Relaxed point defects in SrBi2O4 (C2/m)

Each is one defect in a periodic cell, named by the atoms that it adds and removes. Nearby atoms may have rearranged, and its site needn't be the most stable one. Unless it was free, the lattice is the bulk crystal's, which may come from another functional.

Ru in place of one Sr atom (Bi16O32RuSr7, charge -2), loosely relaxed in HSE06:
56
Lattice="0.4813 -8.6559 -5.9718 -0.4813 -8.6559 5.9718 -9.1273 -2.164 -6.1495" pbc="T T T"
Sr -3.92 -8.694 -7.896
Bi -7.021 -14.954 -7.286
Bi -7.114 -10.88 -7.253
Bi -7.064 -6.671 -7.327
O -5.117 -10.745 -7.131
O -5.111 -6.588 -6.867
O -7.426 -8.729 -6.583
O -7.097 -4.366 -6.473
O -6.891 -12.948 -6.427
O -1.213 -10.814 -5.694
O -3.478 -12.93 -5.412
O -3.483 -8.715 -5.379
O -7.64 -6.608 -5.168
O -7.569 -15.057 -5.147
O -7.392 -10.817 -5.107
Bi -1.501 -8.58 -5.07
O -7.614 -2.164 -4.911
O -3.734 -4.3 -4.797
Sr -4.684 -10.845 -4.633
Bi -7.94 -17.154 -4.526
Sr -4.734 -14.997 -4.526
Bi -7.77 -12.948 -4.46
Bi -7.836 -8.719 -4.465
Sr -4.736 -6.624 -4.488
Bi -7.928 -4.474 -4.534
O -5.974 -8.692 -3.595
O -5.898 -12.951 -3.516
O -6.42 -16.777 -3.203
O -6.399 -4.864 -3.222
O -3.058 -2.155 -2.668
O -3.21 -15.023 -2.568
O -3.309 -10.81 -2.599
O -3.209 -6.603 -2.565
Bi -1.391 -10.81 -1.864
Sr -4.417 -4.257 -1.918
Bi -1.401 -14.979 -1.666
Bi -1.395 -6.65 -1.672
Bi -1.198 -2.159 -1.75
Sr -4.517 -8.684 -1.479
Sr -4.531 -12.997 -1.449
O -1.51 -17.252 -1.216
O -1.533 -4.371 -1.226
O -1.96 -12.815 -1.06
O -1.97 -8.8 -1.063
O -5.544 -6.502 -0.958
Bi -7.378 -10.816 -0.925
O -5.36 -10.824 -0.512
O -7.583 -8.623 -0.494
O -0.748 -10.783 0.214
O -1.927 -15.088 0.356
O -1.875 -6.537 0.369
Bi -1.978 -4.398 0.89
Bi -2.12 -12.567 1.099
Bi -2.123 -9.047 1.099
Ru -4.13 -10.812 1.216
O -4.219 -8.667 1.152
